Relaxed point defects in Al2GeO5 (P-1)

Each is one defect in a periodic cell, named by the atoms that it adds and removes. Nearby atoms may have rearranged, and its site needn't be the most stable one. Unless it was free, the lattice is the bulk crystal's, which may come from another functional.

One interstitial Cl atom (Al24ClGe12O60, charge -1), loosely relaxed in r2SCAN:
97
Lattice="-1.1225 8.0232 -5.5174 8.3531 0.2943 -5.5241 -3.9559 -7.4034 -5.5361" pbc="T T T"
O 2.534 -0.517 -14.827
Cl 3.028 1.997 -14.434
O 0.512 1.227 -13.5
O 4.228 -2.156 -13.086
Ge 4.557 1.188 -12.652
O 3.044 -4.615 -12.082
Ge 1.019 -1.903 -12.129
O 3.096 2.119 -12.07
Ge 6.016 5.809 -12.122
O 0.791 3.132 -11.99
Al 1.349 1.358 -11.779
O 1.89 -0.392 -11.738
O -2.693 -0.083 -11.385
Al 4.996 -1.738 -11.341
O 4.45 0.024 -11.321
O 3.199 4.329 -11.303
Al 1.57 -4.792 -10.782
O -0.169 1.125 -10.761
Al -0.716 2.925 -10.755
O 6.18 4.713 -10.76
O 1.158 -2.981 -10.748
Al -4.184 -0.18 -10.267
O 3.528 -1.917 -10.057
Al 2.964 -0.145 -10.122
Ge 3.311 3.019 -10.099
O 2.275 1.541 -10.002
O 0.014 -5.161 -9.681
O -1.241 -1.421 -9.705
O 5.986 -1.374 -9.73
O 5.012 2.554 -9.727
O 3.761 6.407 -9.686
O -2.212 2.606 -9.637
Ge -0.184 -0.019 -9.418
Ge 4.911 7.72 -9.418
O 1.411 -0.77 -9.181
Al 1.92 -2.518 -9.052
O 0.123 3.332 -9.058
Al -0.255 5.197 -9.062
Al 7.004 5.154 -9.112
O 2.275 -4.317 -9.023
O 2.761 3.943 -8.655
O -2.285 -3.738 -8.618
O 5.02 -3.622 -8.576
O -3.29 -0.061 -8.557
Al -2.616 -1.852 -8.544
Al 4.638 -1.799 -8.527
O 3.947 -0.017 -8.543
Al 2.425 5.885 -8.523
O 6.522 0.883 -8.057
Al 5.855 2.724 -8.082
Al 0.823 -4.995 -8.02
O 0.487 -3.073 -7.96
O -0.665 0.899 -8.008
Al -1.34 2.743 -8.035
O 5.58 4.635 -7.995
O -1.683 4.655 -7.979
Al -3.733 -4.301 -7.569
Al 1.362 3.397 -7.556
O 3.126 -2.387 -7.512
O 0.954 5.236 -7.537
Al 3.562 -4.214 -7.408
O 1.825 1.623 -7.358
Ge -1.756 -6.793 -7.072
Ge 3.428 0.909 -7.147
O -0.551 -5.46 -6.851
O -1.793 -1.681 -6.895
O 5.486 -1.613 -6.882
O -2.683 2.26 -6.896
O 4.543 2.266 -6.862
O 3.306 5.988 -6.907
Ge -0.121 -2.197 -6.568
Al 7.595 1.016 -6.569
O -0.26 2.818 -6.512
Al 0.3 1.039 -6.411
O -1.392 6.996 -6.286
O 0.789 -0.715 -6.214
O -2.951 -3.829 -5.869
O 2.173 3.826 -5.867
Al 3.918 -1.947 -5.782
O 3.358 -0.2 -5.779
Al 1.775 5.61 -5.822
O -3.102 -6.412 -5.499
O -1.185 0.838 -5.267
O 6.157 0.845 -5.256
Al -1.768 2.61 -5.268
O 0.034 -3.277 -5.188
O 1.384 1.31 -4.846
Al 1.883 -0.415 -4.576
O 0.262 5.436 -4.558
Ge -2.754 -4.89 -4.466
O 2.44 -2.187 -4.529
Ge 2.297 2.773 -4.46
Ge -1.266 -0.306 -3.934
O 0.326 -1.05 -3.67
O -0.999 3.021 -3.561
O 2.813 -0.294 -2.972
O 0.676 1.327 -2.238

One interstitial Cl atom (Al24ClGe12O60, charge +1), relaxed in r2SCAN:
97
Lattice="-1.1225 8.0232 -5.5174 8.3531 0.2943 -5.5241 -3.9559 -7.4034 -5.5361" pbc="T T T"
O 2.569 -0.395 -14.71
O 0.431 1.209 -13.51
O 2.924 1.932 -12.898
Ge 4.529 1.19 -12.664
O 3.254 -4.589 -12.248
Ge 6.048 5.818 -12.077
Ge 0.928 -1.928 -12.043
O 0.834 3.125 -11.974
Al 1.386 1.332 -11.914
O 1.853 -0.444 -11.668
O 4.417 -0.027 -11.357
O 3.265 4.191 -11.381
O -2.789 0.077 -11.343
Cl 3.318 -3.222 -11.037
O -0.07 1.167 -10.741
Al -0.621 2.936 -10.712
O 6.184 4.751 -10.691
Al 1.365 -4.802 -10.604
O 0.847 -2.963 -10.586
O 4.761 -6.042 -10.421
O 2.502 1.632 -10.342
Al -4.246 -0.089 -10.171
Al 2.946 -0.096 -10.121
Ge 3.402 3.125 -9.995
O 3.357 -1.886 -9.831
O 5.956 -1.372 -9.751
O -1.244 -1.323 -9.766
O 5.065 2.575 -9.668
O 3.826 6.373 -9.713
O -0.058 -5.23 -9.594
O -2.17 2.583 -9.637
Ge -0.184 0.047 -9.4
Ge 4.92 7.749 -9.409
O 1.404 -0.681 -9.082
Al 7.039 5.214 -9.066
O 0.149 3.348 -9.01
Al -0.246 5.215 -9.023
O 2.235 -4.353 -8.942
Al 1.796 -2.468 -8.867
O -2.186 -3.688 -8.688
O 4.943 -3.724 -8.666
Al -2.558 -1.78 -8.621
O -3.29 0.034 -8.575
O 3.973 0.01 -8.558
O 2.787 3.986 -8.595
Al 4.659 -1.835 -8.478
Al 2.455 5.902 -8.542
Al 5.917 2.752 -8.074
O -0.674 0.941 -7.98
O 6.598 0.912 -7.996
Al -1.361 2.745 -8.005
O -1.693 4.661 -7.953
Al 0.822 -5.004 -7.949
O 0.446 -3.094 -7.878
O 5.629 4.643 -7.891
Al -3.537 -4.314 -7.694
O -3.971 -2.425 -7.632
Al 3.533 -4.297 -7.489
O 3.141 -2.431 -7.452
Al 1.34 3.431 -7.525
O 0.946 5.299 -7.537
O 1.871 1.653 -7.37
Ge -1.556 -6.826 -7.166
Ge 3.476 0.919 -7.136
O -1.679 -1.551 -6.974
O 5.507 -1.656 -6.885
O 3.267 6.063 -6.911
O -0.491 -5.459 -6.802
O -2.732 2.274 -6.834
O 4.614 2.288 -6.805
Ge -0.085 -2.179 -6.496
O -0.264 2.833 -6.485
Al 0.303 1.049 -6.402
Al 7.625 1.021 -6.43
O 0.836 -0.698 -6.204
O -1.408 7.018 -6.205
O -2.58 -3.826 -5.987
Al -3.104 -1.982 -5.969
O 2.154 3.888 -5.897
Al 3.946 -2.013 -5.786
O 3.403 -0.213 -5.792
Al 1.717 5.71 -5.837
O -1.187 0.835 -5.239
O 6.152 0.942 -5.198
Al -1.729 2.636 -5.243
O 0.065 -3.265 -5.134
O 1.381 1.32 -4.826
Al 1.914 -0.427 -4.629
O 0.263 5.522 -4.578
Ge -2.664 -4.853 -4.525
O 2.481 -2.21 -4.545
Ge 2.302 2.801 -4.534
Ge -1.259 -0.295 -3.893
O 0.345 -1.031 -3.662
O -0.923 3.054 -3.577
O 2.89 -0.318 -3.05
O 0.811 1.303 -1.947

One interstitial Cl atom (Al24ClGe12O60, charge +3), loosely relaxed in r2SCAN:
97
Lattice="-1.1225 8.0232 -5.5174 8.3531 0.2943 -5.5241 -3.9559 -7.4034 -5.5361" pbc="T T T"
O 2.543 -0.414 -14.745
O 0.429 1.242 -13.525
O 4.2 -2.158 -13.067
O 2.899 1.976 -12.763
Ge 4.514 1.211 -12.651
Ge 0.98 -1.911 -12.125
Ge 6.009 5.803 -12.122
O 0.752 3.131 -11.954
Al 1.357 1.307 -11.906
O 1.887 -0.427 -11.746
Al 4.872 -1.708 -11.41
O -2.809 0.021 -11.335
O 4.436 0.066 -11.294
O 3.214 4.209 -11.307
Al 1.46 -4.784 -10.827
O -0.114 1.088 -10.769
O 6.192 4.731 -10.764
O 1.167 -2.982 -10.731
Al -0.627 2.836 -10.74
O 2.413 1.627 -10.291
Al -4.246 -0.207 -10.17
Al 2.931 -0.108 -10.158
O 3.539 -1.908 -10.024
Ge 3.358 3.092 -9.941
O -0.008 -5.136 -9.684
Cl 4.11 -5.118 -9.718
O 6.014 -1.542 -9.663
O -1.277 -1.407 -9.698
O -2.163 2.638 -9.681
O 5.032 2.564 -9.7
O 3.785 6.371 -9.698
Ge -0.182 -0.044 -9.427
Ge 4.89 7.72 -9.392
O 1.432 -0.742 -9.169
Al 1.903 -2.502 -9.059
Al 6.988 5.167 -9.081
O 0.131 3.354 -9.044
Al -0.169 5.201 -9.039
O 2.286 -4.316 -8.933
O 5.028 -4.06 -8.738
O -2.287 -3.746 -8.564
O 3.91 0.068 -8.567
O 2.749 3.981 -8.557
Al -2.638 -1.836 -8.531
Al 4.514 -1.622 -8.483
O -3.354 -0.005 -8.545
Al 2.438 5.896 -8.499
O 6.502 0.823 -8.077
Al 5.874 2.74 -8.084
O -1.855 4.653 -8.129
Al 0.776 -5.002 -8.018
O -0.673 0.864 -8.01
Al -1.333 2.606 -8.041
O 5.549 4.643 -7.999
O 0.496 -3.066 -7.944
Al -3.709 -4.309 -7.504
O 3.178 -2.445 -7.515
Al 1.322 3.418 -7.483
O 0.902 5.273 -7.509
O 1.798 1.634 -7.384
Al 3.402 -4.277 -7.265
Ge -1.636 -6.824 -7.128
Ge 3.391 0.93 -7.124
O 5.462 -1.716 -6.935
O -1.824 -1.616 -6.883
O -2.72 2.271 -6.874
O 4.535 2.261 -6.875
O 3.269 6.031 -6.871
O -0.538 -5.455 -6.833
Ge -0.159 -2.141 -6.625
Al 7.526 0.969 -6.594
O 6.988 2.768 -6.578
O -0.294 2.815 -6.52
Al 0.294 1.032 -6.404
O -1.43 6.987 -6.262
O 0.804 -0.724 -6.212
O -2.864 -3.74 -5.798
Al 3.942 -2.003 -5.761
O 3.381 -0.232 -5.799
O 2.126 3.856 -5.838
Al 1.728 5.662 -5.791
O -1.204 0.803 -5.274
Al -1.764 2.612 -5.255
O -0.132 -3.253 -5.163
O 6.215 0.914 -5.177
O -3.341 -6.415 -5.015
O 1.375 1.303 -4.824
Al 1.906 -0.427 -4.614
O 2.447 -2.228 -4.542
O 0.238 5.451 -4.527
Ge -1.814 -3.776 -4.351
Ge 2.259 2.798 -4.441
Ge -1.228 -0.323 -3.942
O 0.346 -1.071 -3.665
O -0.981 3.014 -3.553
O 2.849 -0.319 -3.016
O 0.717 1.296 -1.947

One interstitial Cl atom (Al24ClGe12O60, charge +5), loosely relaxed in r2SCAN:
97
Lattice="-1.1225 8.0232 -5.5174 8.3531 0.2943 -5.5241 -3.9559 -7.4034 -5.5361" pbc="T T T"
O 2.546 -0.066 -14.489
Cl 2.1 1.308 -14.335
O 0.533 1.13 -13.672
O 4.284 -2.209 -13.084
O 2.745 1.844 -13.033
Ge 1.034 -1.871 -12.157
O 3.076 -4.625 -12.041
O 0.805 3.105 -12.025
Ge 6.005 5.86 -12.009
O 1.883 -0.365 -11.744
Al 1.316 1.354 -11.678
O -2.702 0.043 -11.421
O 4.559 -0.019 -11.382
O 3.229 4.14 -11.416
Al 4.967 -1.81 -11.321
Al 1.638 -4.676 -10.844
O 1.147 -2.938 -10.738
O -0.147 1.171 -10.669
Al -0.695 2.958 -10.697
O 6.191 4.769 -10.641
O 2.552 1.621 -10.387
O 4.783 -6.11 -10.333
Al -4.042 -0.107 -10.214
Al 3.069 -0.12 -10.229
O 3.541 -1.922 -10.065
Ge 3.477 3.087 -10.035
O -1.236 -1.429 -9.765
O 3.73 6.427 -9.769
O 0.016 -5.287 -9.661
O 6.016 -1.45 -9.71
O 5.115 2.546 -9.688
O -2.2 2.61 -9.625
Ge -0.189 -0.047 -9.392
O 1.456 -0.666 -9.185
Al 1.949 -2.422 -9.091
Al 7.115 5.044 -9.056
O 2.3 -4.351 -9.022
O 0.104 3.359 -9.009
Al -0.272 5.225 -9.02
O -2.222 -3.785 -8.596
O 4.916 -3.757 -8.577
Al -2.592 -1.909 -8.593
O -3.188 -0.085 -8.555
O 3.979 -0.004 -8.584
O 2.791 3.912 -8.643
Al 2.505 5.728 -8.587
Al 4.66 -1.825 -8.523
Al 5.927 2.705 -8.057
Al 0.799 -4.758 -7.98
O 0.487 -2.981 -7.999
O 6.594 0.873 -8.015
Al -1.401 2.888 -7.985
O 5.656 4.66 -7.995
O -0.788 0.808 -7.919
O -1.69 4.725 -7.897
O 1 5.288 -7.56
Al -3.671 -4.352 -7.505
Al 3.488 -4.199 -7.485
O 3.119 -2.379 -7.509
Al 1.34 3.409 -7.541
O 1.821 1.619 -7.423
Ge -1.572 -6.781 -7.179
Ge 3.46 0.973 -7.244
Ge -2.636 0.466 -6.957
O 3.323 6.034 -6.966
O -0.458 -5.448 -6.872
O 5.467 -1.662 -6.875
O -1.779 -1.571 -6.914
O 4.548 2.32 -6.88
O -2.694 2.255 -6.839
Ge -0.109 -2.166 -6.555
O -0.249 2.816 -6.491
Al 7.544 0.98 -6.431
Al 0.346 1.064 -6.42
O 0.828 -0.697 -6.24
O -1.42 7.021 -6.067
O -2.87 -3.862 -5.864
O 2.177 3.842 -5.877
Al 1.823 5.664 -5.876
Al 3.925 -2.09 -5.829
O 3.424 -0.124 -5.758
O -1.279 0.736 -5.356
O 0.039 -3.251 -5.19
O 5.953 0.887 -5.216
Al -1.724 2.664 -5.241
O 1.352 1.29 -4.826
Al 1.776 -0.485 -4.661
O 2.443 -2.2 -4.557
Ge 2.256 2.773 -4.498
O 0.215 5.49 -4.533
Ge -2.718 -4.86 -4.425
Ge 4.573 0.188 -4.286
Ge -1.295 -0.352 -3.895
O 0.351 -1.008 -3.634
O -0.899 2.939 -3.539
O 3.007 -0.167 -3.158
O 0.762 1.271 -1.852

One interstitial Cl atom (Al24ClGe12O60, atomic moments summing to 0.9 μB), loosely relaxed in r2SCAN:
97
Lattice="-1.1225 8.0232 -5.5174 8.3531 0.2943 -5.5241 -3.9559 -7.4034 -5.5361" pbc="T T T"
O 2.524 -0.523 -14.825
Cl 3.031 1.973 -14.447
O 0.489 1.221 -13.523
O 4.231 -2.155 -13.081
Ge 4.613 1.151 -12.643
O 3.018 2.016 -12.305
O 3.046 -4.617 -12.075
Ge 1.007 -1.906 -12.126
Ge 6.015 5.795 -12.118
O 0.788 3.13 -12.003
Al 1.321 1.335 -11.829
O 1.884 -0.4 -11.735
O -2.732 -0.021 -11.386
Al 5 -1.738 -11.338
O 4.464 0.028 -11.302
O 3.199 4.259 -11.313
Al 1.566 -4.789 -10.78
O -0.15 1.137 -10.751
Al -0.694 2.932 -10.752
O 6.184 4.705 -10.75
O 1.154 -2.978 -10.74
Al -4.215 -0.2 -10.267
O 3.53 -1.911 -10.054
Al 2.971 -0.135 -10.133
O 2.368 1.595 -10.128
Ge 3.345 3.086 -9.995
O 0.013 -5.154 -9.683
O -1.248 -1.404 -9.715
O 5.992 -1.383 -9.723
O 5.027 2.561 -9.706
O 3.767 6.364 -9.694
O -2.211 2.594 -9.646
Ge -0.187 -0.013 -9.413
Ge 4.891 7.698 -9.428
O 1.421 -0.738 -9.181
Al 1.92 -2.501 -9.059
Al 7.003 5.149 -9.097
Al -0.258 5.199 -9.06
O 2.287 -4.311 -9.014
O 0.128 3.336 -9.049
O -2.283 -3.745 -8.612
O 5.001 -3.627 -8.569
O -3.29 -0.068 -8.564
O 2.763 3.972 -8.588
Al -2.612 -1.861 -8.546
Al 4.635 -1.789 -8.522
O 3.947 -0.005 -8.548
Al 2.422 5.889 -8.521
O 6.543 0.883 -8.057
Al 5.873 2.72 -8.064
Al 0.822 -4.977 -8.032
O 0.488 -3.061 -7.968
O -0.679 0.903 -8.004
Al -1.343 2.743 -8.033
O -1.69 4.646 -7.983
O 5.575 4.629 -7.988
Al -3.725 -4.304 -7.551
O 3.125 -2.384 -7.5
Al 1.337 3.41 -7.519
O 0.943 5.26 -7.528
Al 3.512 -4.2 -7.414
O 1.826 1.628 -7.377
Ge -1.67 -6.815 -7.149
Ge 3.428 0.907 -7.142
O -0.537 -5.457 -6.857
O -1.792 -1.673 -6.896
O 5.482 -1.635 -6.874
O -2.699 2.268 -6.883
O 4.546 2.263 -6.858
O 3.297 6.019 -6.9
Ge -0.123 -2.197 -6.57
Al 7.567 1.001 -6.547
O -0.262 2.819 -6.507
Al 0.3 1.038 -6.414
O -1.402 6.984 -6.284
O 0.792 -0.715 -6.221
O -2.932 -3.823 -5.873
O 2.163 3.844 -5.861
Al 3.923 -1.974 -5.784
O 3.365 -0.214 -5.784
Al 1.765 5.64 -5.82
O -3.275 -6.396 -5.368
O -1.188 0.834 -5.269
Al -1.749 2.611 -5.255
O 0.033 -3.278 -5.189
O 6.145 0.842 -5.247
O 1.386 1.308 -4.842
Al 1.886 -0.43 -4.615
O 0.266 5.442 -4.564
Ge -2.728 -4.839 -4.455
O 2.446 -2.208 -4.536
Ge 2.297 2.78 -4.465
Ge -1.259 -0.312 -3.936
O 0.341 -1.043 -3.673
O -0.982 3.014 -3.547
O 2.856 -0.309 -3.025
O 0.722 1.311 -2.132

One interstitial Cl atom (Al24ClGe12O60, charge +2, atomic moments summing to 0.9 μB), loosely relaxed in r2SCAN:
97
Lattice="-1.1225 8.0232 -5.5174 8.3531 0.2943 -5.5241 -3.9559 -7.4034 -5.5361" pbc="T T T"
O 2.529 -0.439 -14.772
O 0.457 1.243 -13.533
O 4.205 -2.161 -13.066
Ge 4.519 1.209 -12.674
O 2.922 2.003 -12.731
Ge 0.995 -1.911 -12.115
Ge 5.959 5.781 -12.123
O 0.773 3.143 -11.962
Al 1.37 1.335 -11.899
O 1.885 -0.414 -11.746
Al 4.89 -1.703 -11.398
O -2.799 0.006 -11.347
O 4.439 0.071 -11.314
O 3.221 4.233 -11.296
Al 1.495 -4.803 -10.833
O -0.117 1.109 -10.768
O 6.18 4.713 -10.762
O 1.177 -2.993 -10.727
Al -0.651 2.863 -10.743
O 2.419 1.622 -10.272
Al -4.264 -0.259 -10.214
Al 2.949 -0.114 -10.149
O 3.525 -1.898 -10.04
Ge 3.36 3.096 -9.951
Cl 4.119 -5.223 -9.744
O 0.013 -5.134 -9.675
O 6.027 -1.479 -9.702
O -1.276 -1.404 -9.703
O -2.212 2.641 -9.662
O 5.032 2.559 -9.702
O 3.768 6.356 -9.68
Ge -0.183 -0.035 -9.435
Ge 4.875 7.709 -9.41
O 1.424 -0.74 -9.177
Al 1.917 -2.498 -9.05
Al 6.982 5.152 -9.08
O 0.121 3.351 -9.047
Al -0.186 5.207 -9.027
O 2.326 -4.327 -8.94
O -2.285 -3.748 -8.567
O -3.373 -0.006 -8.577
O 3.925 0.017 -8.557
O 2.749 3.972 -8.559
O 5.098 -3.549 -8.508
Al -2.638 -1.843 -8.537
Al 4.537 -1.734 -8.473
Al 2.434 5.888 -8.495
O 6.516 0.842 -8.089
Al 5.879 2.726 -8.084
O -1.812 4.661 -8.105
Al 0.809 -5.002 -8.011
O 0.495 -3.077 -7.95
O -0.675 0.869 -8.016
Al -1.334 2.62 -8.042
O 5.554 4.635 -7.99
Al -3.703 -4.313 -7.486
O 3.109 -2.406 -7.472
Al 1.329 3.406 -7.487
O 0.916 5.261 -7.505
O 1.81 1.622 -7.386
Al 3.49 -4.235 -7.318
Ge -1.633 -6.824 -7.131
Ge 3.409 0.906 -7.132
O -1.817 -1.617 -6.902
O 5.446 -1.607 -6.862
O -2.714 2.267 -6.881
O 4.531 2.26 -6.883
O 3.278 6.02 -6.868
O -0.527 -5.459 -6.838
Ge -0.162 -2.167 -6.613
Al 7.529 0.936 -6.596
O 6.99 2.755 -6.582
O -0.283 2.814 -6.525
Al 0.3 1.028 -6.412
O -1.424 6.931 -6.313
O 0.787 -0.733 -6.207
O -2.858 -3.736 -5.785
Al 3.916 -1.985 -5.756
O 3.357 -0.219 -5.778
O 2.138 3.845 -5.837
Al 1.741 5.65 -5.797
O -1.195 0.816 -5.284
Al -1.76 2.607 -5.257
O -3.488 -6.56 -5.155
O 6.123 0.844 -5.241
O -0.151 -3.264 -5.147
O 1.376 1.307 -4.823
Al 1.894 -0.426 -4.607
O 2.433 -2.228 -4.528
O 0.243 5.424 -4.535
Ge 2.278 2.789 -4.436
Ge -1.912 -3.783 -4.25
Ge -1.23 -0.312 -3.953
O 0.348 -1.059 -3.664
O -0.98 3.014 -3.554
O 2.856 -0.323 -3.014
O 0.732 1.298 -1.986

One interstitial Cl atom (Al24ClGe12O60, charge +4, atomic moments summing to 0.9 μB), loosely relaxed in r2SCAN:
97
Lattice="-1.1225 8.0232 -5.5174 8.3531 0.2943 -5.5241 -3.9559 -7.4034 -5.5361" pbc="T T T"
O 2.782 -0.175 -14.542
Cl 2.253 1.221 -14.304
O 0.164 1.28 -13.524
O 4.29 -2.191 -13.094
O 2.787 1.827 -12.953
Ge 1.018 -1.893 -12.152
O 3.073 -4.619 -12.043
O 0.801 3.137 -11.987
Ge 6.006 5.873 -12.018
O 1.856 -0.374 -11.772
Al 1.243 1.338 -11.774
O -2.682 0.036 -11.44
O 4.55 -0.013 -11.393
O 3.237 4.149 -11.415
Al 4.96 -1.8 -11.327
Al 1.636 -4.703 -10.822
O 1.152 -2.955 -10.735
O -0.165 1.175 -10.668
Al -0.692 2.968 -10.693
O 6.199 4.788 -10.645
O 2.504 1.611 -10.406
Al -4.018 -0.112 -10.233
Al 3.038 -0.116 -10.236
O 3.533 -1.918 -10.074
Ge 3.447 3.062 -10.049
O -1.211 -1.44 -9.771
O -0.005 -5.254 -9.684
O 6.004 -1.443 -9.71
O 5.1 2.553 -9.693
O 3.739 6.427 -9.735
O -2.194 2.629 -9.606
Ge -0.186 -0.042 -9.397
O 1.451 -0.684 -9.194
Al 1.94 -2.45 -9.082
Al 7.101 5.098 -9.05
O 2.311 -4.367 -9.012
O 0.107 3.359 -9.003
Al -0.27 5.228 -9.021
O 2.783 3.903 -8.651
O -2.233 -3.776 -8.609
O 4.91 -3.767 -8.589
Al -2.572 -1.909 -8.602
O -3.118 -0.071 -8.572
O 3.964 -0.003 -8.583
Al 2.494 5.725 -8.585
Al 4.645 -1.827 -8.527
Al 5.918 2.717 -8.057
Al 0.804 -4.852 -7.967
O 0.495 -3.024 -7.988
O 6.588 0.881 -8.017
Al -1.395 2.893 -7.98
O 5.649 4.656 -7.994
O -0.765 0.814 -7.916
O -1.691 4.727 -7.898
O 0.99 5.28 -7.563
Al -3.676 -4.342 -7.521
Al 3.479 -4.213 -7.479
O 3.125 -2.381 -7.509
Al 1.345 3.402 -7.544
O 1.833 1.612 -7.417
Ge -1.581 -6.762 -7.179
Ge 3.471 0.955 -7.213
Ge -2.622 0.467 -6.952
O 3.309 6.001 -6.964
O 5.466 -1.661 -6.881
O -1.766 -1.57 -6.913
O 4.552 2.315 -6.878
O -0.542 -5.374 -6.821
O -2.684 2.257 -6.834
Ge -0.095 -2.181 -6.561
O -0.247 2.817 -6.488
Al 7.557 0.995 -6.43
Al 0.354 1.063 -6.419
O 0.835 -0.703 -6.243
O -1.403 7.027 -6.109
O -2.878 -3.842 -5.875
O 2.174 3.837 -5.889
Al 1.813 5.654 -5.876
Al 3.936 -2.07 -5.817
O 3.448 -0.125 -5.724
O -1.283 0.738 -5.356
O 0.034 -3.241 -5.173
O 5.967 0.88 -5.18
Al -1.727 2.679 -5.234
O -3.479 -6.394 -4.936
O 1.341 1.295 -4.834
Al 1.788 -0.477 -4.658
O 2.446 -2.204 -4.559
O 0.261 5.482 -4.559
Ge 2.257 2.775 -4.505
Ge -2.707 -4.851 -4.445
Ge 4.618 0.197 -4.163
Ge -1.298 -0.351 -3.892
O 0.343 -1.011 -3.647
O -0.914 2.967 -3.542
O 2.936 -0.175 -3.161
O 0.751 1.281 -1.914
